Relaxed crystal structures

PdPt3Cu6 (P21/m), relaxed in r2SCAN:
{"group": "P2_1/m", "cell": {"a": 8.072, "b": 3.843, "c": 8.447, "beta": 93.58}, "sites": [["Pd", "2e", 0.053, 0.25, 0.3942], ["Pt", "2e", 0.2452, 0.25, 0.0079], ["Pt", "2e", 0.4471, 0.25, 0.5994], ["Pt", "2e", 0.6541, 0.25, 0.199], ["Cu", "2e", 0.1439, 0.25, 0.7026], ["Cu", "2e", 0.3488, 0.25, 0.2988], ["Cu", "2e", 0.5521, 0.25, 0.8983], ["Cu", "2e", 0.7525, 0.25, 0.5042], ["Cu", "2e", 0.8501, 0.25, 0.7999], ["Cu", "2e", 0.9517, 0.25, 0.0976]]}

CoPd4Cu3 (Im-3m), relaxed in r2SCAN:
{"group": "Im-3m", "cell": {"a": 5.969}, "sites": [["Co", "2a", 0, 0, 0], ["Cu", "6b", 0, 0.5, 0.5], ["Pd", "8c", 0.25, 0.25, 0.25]]}

NiPdCu2 (P4/mmm), relaxed in r2SCAN:
{"group": "P4/mmm", "cell": {"a": 3.646, "c": 3.668}, "sites": [["Ni", "1a", 0, 0, 0], ["Pd", "1c", 0.5, 0.5, 0], ["Cu", "2e", 0, 0.5, 0.5]]}

Pd4Cu5 (P-3m1), no spin, relaxed in r2SCAN:
{"group": "P-3m1", "cell": {"a": 4.193, "c": 7.726}, "sites": [["Cu", "1a", 0, 0, 0], ["Pd", "2d", "1/3", "2/3", 0.1147], ["Cu", "2d", "1/3", "2/3", 0.7768], ["Pd", "2c", 0, 0, 0.3292], ["Cu", "2d", "1/3", "2/3", 0.4578]]}

Ni2Pd3Cu3 (P4mm), relaxed in r2SCAN:
{"group": "P4mm", "cell": {"a": 2.72, "c": 13.633}, "sites": [["Ni", "1a", 0, 0, 0], ["Ni", "1b", 0.5, 0.5, 0.1054], ["Pd", "1a", 0, 0, 0.2344], ["Cu", "1b", 0.5, 0.5, 0.3657], ["Pd", "1a", 0, 0, 0.4964], ["Cu", "1b", 0.5, 0.5, 0.6261], ["Cu", "1a", 0, 0, 0.7402], ["Pd", "1b", 0.5, 0.5, 0.8708]]}
